Relaxed surfaces of ZrGe (Cmcm)

Miller indices refer to the conventional cell with roughly a = 3.9 Å, b = 10.2 Å, c = 3.9 Å. A slab's termination, or an adsorbate's site, needn't be the most stable one. Unless it was free, the lattice is the bulk crystal's, which may come from another functional.

A (111) slab (12 Ge and 12 Zr atoms), relaxed in r2SCAN:
24
Lattice="5.4211 0 0 -1.35 5.2696 0 0 0 28.987" pbc="T T F"
Ge 0.185 5.069 7.381
Zr 1.318 2.477 7.813
Ge 3.953 3.155 8
Zr 4.113 0.385 8.283
Ge 0.124 2.155 10.17
Zr -0.016 4.905 10.24
Zr 2.747 2.789 10.803
Ge 3.897 0.272 10.989
Ge 4.249 4.567 12.745
Zr 0.009 2.057 12.921
Zr 1.385 5.233 13.472
Ge 2.571 2.726 13.584
Ge 4.221 1.732 15.403
Zr 4.057 4.495 15.515
Zr 1.362 2.401 16.066
Ge 1.193 5.16 16.242
Ge 2.896 4.185 17.998
Zr 4.045 1.669 18.184
Zr 0.037 4.822 18.747
Ge 1.247 2.303 18.817
Zr 2.68 4.073 20.704
Ge 2.839 1.303 20.987
Zr 0.053 1.98 21.174
Ge -0.164 4.658 21.606

A (101) slab (16 Ge and 16 Zr atoms), relaxed in r2SCAN:
32
Lattice="5.4398 0 0 0 10.1448 0 0 0 24.519" pbc="T T F"
Ge 4.666 5.968 7.406
Ge 1.946 9.249 7.406
Zr 2.013 6.542 7.716
Zr 4.733 8.675 7.716
Ge 3.371 0.963 8.49
Ge 0.651 4.109 8.49
Zr 0.66 1.35 8.881
Zr 3.38 3.723 8.881
Zr 4.785 6.49 10.246
Zr 2.065 8.727 10.246
Ge 2.042 5.967 10.325
Ge 4.762 9.25 10.325
Zr 3.427 1.431 11.481
Zr 0.707 3.642 11.481
Ge 0.715 0.914 11.563
Ge 3.435 4.159 11.563
Ge 4.812 5.986 12.956
Zr 2.1 6.503 13.038
Zr 4.82 8.714 13.038
Ge 2.092 9.231 12.956
Ge 3.485 0.895 14.194
Ge 0.765 4.178 14.194
Zr 0.742 1.418 14.273
Zr 3.462 3.655 14.273
Zr 4.867 6.422 15.638
Zr 2.147 8.795 15.638
Ge 2.156 6.036 16.029
Ge 4.876 9.181 16.029
Zr 3.514 1.47 16.804
Zr 0.794 3.603 16.804
Ge 0.861 0.895 17.113
Ge 3.581 4.177 17.113
